Relaxed structures from a DFT study of COOH adsorbed on Rh(111) precovered with 6.0 Cl per nm²

They can include metastable forms and reference structures, such as a clean host or a free molecule. Learned potentials proposed many of the starting structures, and made any amorphous part.

A slab (CCl6HO2Rh64), relaxed in rev-vdW-DF2 with the first 32 atoms held:
74
Lattice="10.7803 0 0 -5.3901 9.336 0 0 0 22.5" pbc="T T F"
Rh 0 1.556 6
Rh 2.695 1.556 6
Rh 5.39 1.556 6
Rh 8.085 1.556 6
Rh -1.347 3.89 6
Rh 1.347 3.89 6
Rh 4.043 3.89 6
Rh 6.738 3.89 6
Rh -2.695 6.224 6
Rh 0 6.224 6
Rh 2.695 6.224 6
Rh 5.39 6.224 6
Rh -4.043 8.558 6
Rh -1.348 8.558 6
Rh 1.348 8.558 6
Rh 4.043 8.558 6
Rh 1.347 0.778 8.2
Rh 4.043 0.778 8.2
Rh 6.738 0.778 8.2
Rh 9.433 0.778 8.2
Rh 0 3.112 8.2
Rh 2.695 3.112 8.2
Rh 5.39 3.112 8.2
Rh 8.085 3.112 8.2
Rh -1.347 5.446 8.2
Rh 1.347 5.446 8.2
Rh 4.043 5.446 8.2
Rh 6.738 5.446 8.2
Rh -2.695 7.78 8.2
Rh 0 7.78 8.2
Rh 2.695 7.78 8.2
Rh 5.39 7.78 8.2
Rh 8.076 0.013 10.375
Rh 10.769 0.003 10.368
Rh -1.332 2.337 10.375
Rh 4.023 2.329 10.376
Rh 6.733 2.345 10.381
Rh 1.345 2.351 10.375
Rh -2.691 4.665 10.363
Rh -0.004 4.672 10.411
Rh 2.687 4.679 10.419
Rh 5.384 4.666 10.363
Rh -4.045 7.02 10.365
Rh -1.355 6.988 10.375
Rh 1.337 6.997 10.369
Rh 4.043 6.996 10.376
Rh -2.682 9.332 10.372
Rh 0.01 9.333 10.401
Rh -0.004 1.559 12.527
Rh 2.698 1.555 12.527
Rh 6.732 3.893 12.508
Rh -2.706 6.242 12.524
Rh 5.38 6.241 12.535
Rh -4.05 8.551 12.519
Rh 1.344 8.593 12.538
Rh 4.051 8.568 12.528
Rh 5.377 1.545 12.559
Rh 8.096 1.565 12.556
Rh -1.336 3.881 12.56
Rh 1.341 3.936 12.603
Rh 4.024 3.88 12.563
Rh 2.7 6.208 12.558
Rh -1.331 8.55 12.551
Rh -0.047 6.255 12.663
Cl 1.341 0.677 14.399
Cl 6.717 5.721 14.439
Cl 2.742 7.824 14.409
Cl 4.812 2.718 14.526
Cl 8.702 2.723 14.543
C -0.519 6.923 14.484
O -1.126 8.034 14.57
Cl 1.496 4 14.924
H 0.289 5.469 15.413
O -0.254 6.302 15.604

A slab (CCl6HO2Rh64), relaxed in rev-vdW-DF2 with the first 32 atoms held:
74
Lattice="10.7803 0 0 -5.3901 9.336 0 0 0 22.5" pbc="T T F"
Rh 0 1.556 6
Rh 2.695 1.556 6
Rh 5.39 1.556 6
Rh 8.085 1.556 6
Rh -1.347 3.89 6
Rh 1.347 3.89 6
Rh 4.043 3.89 6
Rh 6.738 3.89 6
Rh -2.695 6.224 6
Rh 0 6.224 6
Rh 2.695 6.224 6
Rh 5.39 6.224 6
Rh -4.043 8.558 6
Rh -1.348 8.558 6
Rh 1.348 8.558 6
Rh 4.043 8.558 6
Rh 1.347 0.778 8.2
Rh 4.043 0.778 8.2
Rh 6.738 0.778 8.2
Rh 9.433 0.778 8.2
Rh 0 3.112 8.2
Rh 2.695 3.112 8.2
Rh 5.39 3.112 8.2
Rh 8.085 3.112 8.2
Rh -1.347 5.446 8.2
Rh 1.347 5.446 8.2
Rh 4.043 5.446 8.2
Rh 6.738 5.446 8.2
Rh -2.695 7.78 8.2
Rh 0 7.78 8.2
Rh 2.695 7.78 8.2
Rh 5.39 7.78 8.2
Rh -4.048 7.011 10.338
Rh 2.686 0.007 10.424
Rh 5.38 0.001 10.352
Rh 10.776 0 10.399
Rh 1.334 2.326 10.383
Rh 4.041 2.333 10.374
Rh 6.736 2.34 10.358
Rh 9.429 2.32 10.404
Rh -2.689 4.671 10.359
Rh 0.01 4.659 10.414
Rh 2.693 4.683 10.385
Rh 5.388 4.668 10.409
Rh -1.351 6.996 10.358
Rh 1.348 7.011 10.385
Rh 4.05 7.002 10.361
Rh 2.697 9.334 10.355
Rh 8.096 1.543 12.529
Rh 5.366 1.57 12.529
Rh 4.072 3.905 12.544
Rh -2.714 6.239 12.508
Rh 5.394 6.216 12.54
Rh 1.338 8.557 12.505
Rh -0.025 1.538 12.609
Rh 2.697 1.536 12.558
Rh -1.348 3.898 12.563
Rh 1.324 3.908 12.552
Rh 6.739 3.909 12.555
Rh -0.012 6.213 12.559
Rh 2.692 6.229 12.557
Rh -1.363 8.547 12.562
Rh -4.057 8.568 12.56
Rh 4.008 8.518 12.652
Cl 6.658 0.851 14.394
Cl 2.771 3.169 14.393
Cl 8.099 3.961 14.53
Cl 6.625 7.091 14.452
Cl -0.635 7.349 14.535
C 3.544 7.86 14.482
O 2.94 6.749 14.565
Cl -0.049 1.589 14.934
H 4.328 9.327 15.414
O 3.823 8.47 15.603

A slab (CCl6HO2Rh64), relaxed in rev-vdW-DF2 with the first 32 atoms held:
74
Lattice="10.7803 0 0 -5.3901 9.336 0 0 0 22.5" pbc="T T F"
Rh 0 1.556 6
Rh 2.695 1.556 6
Rh 5.39 1.556 6
Rh 8.085 1.556 6
Rh -1.347 3.89 6
Rh 1.347 3.89 6
Rh 4.043 3.89 6
Rh 6.738 3.89 6
Rh -2.695 6.224 6
Rh 0 6.224 6
Rh 2.695 6.224 6
Rh 5.39 6.224 6
Rh -4.043 8.558 6
Rh -1.348 8.558 6
Rh 1.348 8.558 6
Rh 4.043 8.558 6
Rh 1.347 0.778 8.2
Rh 4.043 0.778 8.2
Rh 6.738 0.778 8.2
Rh 9.433 0.778 8.2
Rh 0 3.112 8.2
Rh 2.695 3.112 8.2
Rh 5.39 3.112 8.2
Rh 8.085 3.112 8.2
Rh -1.347 5.446 8.2
Rh 1.347 5.446 8.2
Rh 4.043 5.446 8.2
Rh 6.738 5.446 8.2
Rh -2.695 7.78 8.2
Rh 0 7.78 8.2
Rh 2.695 7.78 8.2
Rh 5.39 7.78 8.2
Rh -0.008 0.016 10.404
Rh 8.082 0 10.356
Rh 1.341 2.338 10.379
Rh 4.03 2.322 10.403
Rh 9.43 2.326 10.385
Rh 6.724 2.352 10.37
Rh -2.684 4.661 10.367
Rh 0.009 4.669 10.391
Rh 2.677 4.682 10.381
Rh 5.371 4.664 10.372
Rh -4.042 7.016 10.374
Rh -1.359 6.987 10.374
Rh 1.346 7.016 10.38
Rh 4.052 7.001 10.37
Rh -2.686 9.334 10.383
Rh -0.006 9.328 10.362
Rh 5.363 1.575 12.54
Rh 8.074 1.571 12.53
Rh -1.345 3.891 12.544
Rh 6.718 3.882 12.529
Rh -2.688 6.218 12.52
Rh 5.389 6.233 12.522
Rh -4.04 8.559 12.542
Rh 1.333 8.563 12.507
Rh 2.707 1.518 12.553
Rh -0.058 1.565 12.577
Rh 1.364 3.941 12.561
Rh 4.025 3.889 12.559
Rh -0.013 6.241 12.635
Rh 2.703 6.25 12.553
Rh -1.338 8.526 12.573
Rh 4.053 8.545 12.554
Cl 6.67 0.882 14.405
Cl 6.764 5.423 14.409
Cl 1.754 0.427 14.52
C -0.403 6.84 14.471
Cl -0.811 2.862 14.591
Cl 2.749 3.844 14.574
Cl 3.406 7.427 14.553
O -1.017 7.926 14.624
H 0.391 5.346 15.312
O -0.058 6.18 15.572

A slab (CCl6HO2Rh64), relaxed in rev-vdW-DF2 with the first 32 atoms held:
74
Lattice="10.7803 0 0 -5.3901 9.336 0 0 0 22.5" pbc="T T F"
Rh 0 1.556 6
Rh 2.695 1.556 6
Rh 5.39 1.556 6
Rh 8.085 1.556 6
Rh -1.347 3.89 6
Rh 1.347 3.89 6
Rh 4.043 3.89 6
Rh 6.738 3.89 6
Rh -2.695 6.224 6
Rh 0 6.224 6
Rh 2.695 6.224 6
Rh 5.39 6.224 6
Rh -4.043 8.558 6
Rh -1.348 8.558 6
Rh 1.348 8.558 6
Rh 4.043 8.558 6
Rh 1.347 0.778 8.2
Rh 4.043 0.778 8.2
Rh 6.738 0.778 8.2
Rh 9.433 0.778 8.2
Rh 0 3.112 8.2
Rh 2.695 3.112 8.2
Rh 5.39 3.112 8.2
Rh 8.085 3.112 8.2
Rh -1.347 5.446 8.2
Rh 1.347 5.446 8.2
Rh 4.043 5.446 8.2
Rh 6.738 5.446 8.2
Rh -2.695 7.78 8.2
Rh 0 7.78 8.2
Rh 2.695 7.78 8.2
Rh 5.39 7.78 8.2
Rh 2.699 0.013 10.37
Rh -1.35 2.346 10.364
Rh 1.331 2.332 10.369
Rh 4.04 2.336 10.356
Rh 6.746 2.32 10.364
Rh 0.015 4.663 10.376
Rh 2.703 4.669 10.392
Rh 5.379 4.672 10.354
Rh 8.074 4.67 10.367
Rh -4.037 6.994 10.394
Rh -1.34 7.006 10.37
Rh 1.341 6.964 10.43
Rh 4.034 7.017 10.376
Rh -5.384 9.325 10.369
Rh -0.007 9.328 10.409
Rh 2.677 9.321 10.371
Rh 5.396 1.542 12.537
Rh -0.007 1.569 12.52
Rh 2.664 1.575 12.543
Rh 8.078 1.562 12.527
Rh -1.363 3.876 12.521
Rh 1.346 3.871 12.54
Rh 4.041 3.898 12.512
Rh 6.742 3.884 12.526
Rh -2.727 6.201 12.514
Rh 5.391 6.245 12.537
Rh -4.024 8.559 12.549
Rh 4.051 8.562 12.517
Rh -1.363 8.603 12.567
Rh 1.315 8.59 12.554
Rh 0.032 6.231 12.695
Rh 2.704 6.255 12.763
C 1.323 6.754 14.332
Cl 9.397 0.826 14.409
Cl 5.527 3.014 14.419
Cl -1.563 5.283 14.439
Cl -2.719 8.585 14.545
Cl 1.924 2.857 14.611
Cl 4.327 6.294 14.612
O 1.275 8.014 14.552
H 1.437 5.044 15.18
O 1.324 5.991 15.432

A slab (CCl6HO2Rh64), relaxed in rev-vdW-DF2 with the first 32 atoms held:
74
Lattice="10.7803 0 0 -5.3901 9.336 0 0 0 22.5" pbc="T T F"
Rh 0 1.556 6
Rh 2.695 1.556 6
Rh 5.39 1.556 6
Rh 8.085 1.556 6
Rh -1.347 3.89 6
Rh 1.347 3.89 6
Rh 4.043 3.89 6
Rh 6.738 3.89 6
Rh -2.695 6.224 6
Rh 0 6.224 6
Rh 2.695 6.224 6
Rh 5.39 6.224 6
Rh -4.043 8.558 6
Rh -1.348 8.558 6
Rh 1.348 8.558 6
Rh 4.043 8.558 6
Rh 1.347 0.778 8.2
Rh 4.043 0.778 8.2
Rh 6.738 0.778 8.2
Rh 9.433 0.778 8.2
Rh 0 3.112 8.2
Rh 2.695 3.112 8.2
Rh 5.39 3.112 8.2
Rh 8.085 3.112 8.2
Rh -1.347 5.446 8.2
Rh 1.347 5.446 8.2
Rh 4.043 5.446 8.2
Rh 6.738 5.446 8.2
Rh -2.695 7.78 8.2
Rh 0 7.78 8.2
Rh 2.695 7.78 8.2
Rh 5.39 7.78 8.2
Rh 8.081 -0.001 10.357
Rh 10.766 0.003 10.381
Rh -1.342 2.323 10.407
Rh 1.339 2.344 10.369
Rh 4.033 2.322 10.397
Rh 6.734 2.352 10.373
Rh -2.677 4.657 10.374
Rh 0.007 4.668 10.402
Rh 2.678 4.684 10.382
Rh 5.376 4.661 10.371
Rh -4.04 7.008 10.369
Rh -1.36 6.983 10.378
Rh 1.34 7.011 10.389
Rh 4.046 6.995 10.37
Rh -2.687 9.334 10.377
Rh -0.003 9.328 10.36
Rh 2.713 1.538 12.533
Rh 5.364 1.577 12.539
Rh 8.093 1.574 12.544
Rh 6.726 3.878 12.532
Rh -2.696 6.226 12.527
Rh 5.386 6.226 12.518
Rh -4.041 8.538 12.521
Rh 1.33 8.563 12.509
Rh -0.032 1.544 12.558
Rh -1.322 3.87 12.571
Rh 1.354 3.945 12.572
Rh 4.03 3.891 12.555
Rh 2.695 6.249 12.558
Rh -1.341 8.548 12.559
Rh 4.044 8.54 12.551
Rh -0.036 6.252 12.669
Cl 1.349 0.629 14.41
Cl 6.691 0.905 14.401
Cl 6.729 5.439 14.404
C -0.542 6.887 14.483
Cl 2.755 3.816 14.553
Cl 3.377 7.428 14.551
O -1.067 8.031 14.589
Cl -1.085 3.355 14.828
H -0.184 5.261 15.393
O -0.336 6.222 15.603
